Relaxed surfaces of Zr2FeNiSb2 (R3m)

Miller indices refer to the conventional cell with roughly a = 4.3 Å, c = 21.1 Å. A slab's termination, or an adsorbate's site, needn't be the most stable one. Unless it was free, the lattice is the bulk crystal's, which may come from another functional.

A (0001) slab (2 Fe, 2 Ni, 4 Sb and 4 Zr atoms), relaxed in r2SCAN with the first 6 atoms held:
12
Lattice="4.3205 0 0 -2.1602 3.7417 0 0 0 27.2304" pbc="T T F"
Sb 2.16 1.247 11.088
Fe 0 2.494 11.861
Zr 0 0 12.733
Sb 0 2.494 14.497
Ni 0 0 15.432
Zr 2.16 1.247 16.343
Sb 0 0 7.62
Ni 2.16 1.247 8.405
Zr 0 2.494 9.301
Sb 0 0 18.106
Fe 2.16 1.247 18.816
Zr 0 2.494 19.719

A (11-20) slab (5 Fe, 5 Ni, 10 Sb and 10 Zr atoms), relaxed in r2SCAN:
30
Lattice="7.4288 0 0 -2.5128 7.0488 0 0 0 23.641" pbc="T T F"
Sb -0.038 5.242 7.343
Sb 4.932 1.727 7.378
Zr 0.055 0.024 7.591
Fe 2.351 0.859 7.649
Zr 2.34 3.454 7.602
Ni 4.899 4.388 7.687
Zr 6.15 3.546 9.63
Fe 1.177 4.341 9.627
Zr 1.04 7.044 9.606
Ni 6.161 0.869 9.668
Sb 1.182 1.776 9.722
Sb 3.565 5.296 9.655
Fe 2.366 0.844 11.82
Sb 4.858 1.718 11.82
Zr 2.397 3.493 11.82
Ni 4.897 4.397 11.82
Sb -0.02 5.28 11.82
Zr 4.91 7.019 11.82
Sb 1.182 1.776 13.919
Ni 6.161 0.869 13.973
Zr 6.15 3.546 14.011
Fe 1.177 4.341 14.014
Sb 3.565 5.296 13.986
Zr 1.04 7.044 14.035
Fe 2.351 0.859 15.992
Zr 2.34 3.454 16.039
Ni 4.899 4.388 15.954
Zr 0.055 0.024 16.05
Sb 4.932 1.727 16.263
Sb -0.038 5.242 16.298

A (01-12) slab (4 Fe, 4 Ni, 8 Sb and 8 Zr atoms), relaxed in r2SCAN with the first 12 atoms held:
24
Lattice="4.3205 0 0 0 7.4288 0 0 0 27.3707" pbc="T T F"
Zr 2.16 1.1 11.024
Zr 0 4.92 11.062
Ni 2.16 3.642 11.931
Fe 0 7.289 11.907
Sb 0 2.343 12.792
Sb 2.16 6.142 12.822
Zr 0 7.272 14.549
Zr 2.16 3.663 14.586
Fe 2.16 6.032 15.431
Ni 0 2.386 15.455
Sb 2.16 1.087 16.316
Sb 0 4.886 16.346
Zr 0 2.315 7.549
Zr 2.16 6.191 7.594
Fe 2.16 1.147 8.401
Ni 0 4.896 8.389
Sb 2.16 3.627 9.238
Sb 0 7.38 9.287
Zr 0 2.393 18.113
Zr 2.16 6.047 18.085
Ni 2.16 1.135 18.927
Fe 0 4.82 19.012
Sb 0 7.292 19.731
Sb 2.16 3.624 19.762

A (01-15) slab (5 Fe, 5 Ni, 10 Sb and 10 Zr atoms), relaxed in r2SCAN with the first 12 atoms held:
30
Lattice="4.3205 0 0 2.1602 9.373 0 0 0 28.2638" pbc="T T F"
Zr 4.32 0.872 11.616
Fe 4.32 8.764 11.967
Sb 2.16 7.357 12.384
Zr 2.16 4.397 13.087
Ni 4.32 2.887 13.411
Sb 2.16 1.359 13.721
Zr 4.32 7.755 14.409
Fe 2.16 6.275 14.76
Sb 4.32 4.868 15.177
Zr 4.32 1.908 15.88
Ni 2.16 0.397 16.205
Sb 2.16 8.243 16.514
Zr 4.32 0.056 7.624
Ni 4.32 7.932 7.979
Sb 2.16 6.362 8.057
Zr 2.16 3.371 8.759
Fe 4.321 1.888 9.184
Sb 2.16 0.513 9.614
Zr 4.32 6.886 10.273
Ni 2.16 5.333 10.594
Sb 4.32 3.86 10.897
Zr 2.16 5.306 17.262
Fe 4.32 3.752 17.6
Sb 2.16 2.383 17.945
Zr 4.321 8.789 18.66
Ni 2.16 7.334 18.977
Sb 4.32 5.823 19.428
Zr 4.32 2.931 19.9
Fe 2.16 1.239 20.252
Sb 4.321 0.03 20.669

A (01-18) slab (5 Fe, 5 Ni, 10 Sb and 10 Zr atoms), relaxed in r2SCAN with the first 6 atoms held:
30
Lattice="4.3205 0 0 0 12.1869 0 0 0 23.685" pbc="T T F"
Sb 0 2.893 11.809
Fe 2.16 10.503 11.799
Zr 0 12.025 11.797
Ni 2.16 4.451 11.858
Zr 0 5.995 11.888
Sb 0 9.038 11.883
Sb 0 2.91 7.392
Sb 0 8.984 7.438
Zr 0 5.903 7.589
Fe 2.16 4.487 7.696
Ni 2.16 10.525 7.706
Zr 0 12.12 7.669
Fe 0 1.32 9.612
Zr 2.16 2.95 9.575
Sb 2.16 5.995 9.705
Ni 0 7.484 9.719
Zr 2.16 9.069 9.715
Sb 2.16 12.122 9.741
Sb 2.16 12.053 13.913
Ni 0 1.364 14.018
Sb 2.16 5.998 14.016
Fe 0 7.392 13.984
Zr 2.16 8.985 13.979
Zr 2.16 2.995 14.092
Fe 2.16 4.325 15.967
Zr 0 5.966 16.032
Ni 2.16 10.601 15.986
Zr 0 12.062 16.053
Sb 0 9.009 16.237
Sb 0 2.885 16.324

A (10-14) slab (5 Fe, 5 Ni, 10 Sb and 10 Zr atoms), relaxed in r2SCAN with the first 16 atoms held:
30
Lattice="4.3205 0 0 0 8.5938 0 0 0 30.1913" pbc="T T F"
Zr 2.16 2.175 12.007
Sb 0 4.318 12.011
Zr 2.16 6.381 12.072
Sb 0 8.542 12.063
Ni 0 2.157 13.551
Fe 0 6.395 13.593
Sb 2.16 2.12 15.109
Zr 0 4.347 15.053
Sb 2.16 6.49 15.057
Zr 0 8.553 15.118
Ni 2.16 4.329 16.598
Fe 2.16 8.567 16.64
Sb 0 0.068 18.104
Zr 2.16 6.519 18.1
Zr 2.16 2.132 18.165
Sb 0 4.292 18.156
Fe 0 1.899 7.73
Sb 2.16 2.139 8.948
Zr 0 0.005 8.984
Zr 0 4.253 9.049
Sb 2.16 6.411 8.951
Fe 2.16 4.212 10.545
Ni 2.16 0.005 10.562
Ni 0 6.443 19.615
Fe 0 2.221 19.699
Zr 0 0.044 21.06
Zr 0 4.216 21.141
Sb 2.16 6.361 21.227
Sb 2.16 2.184 21.297
Ni 2.16 8.549 22.393
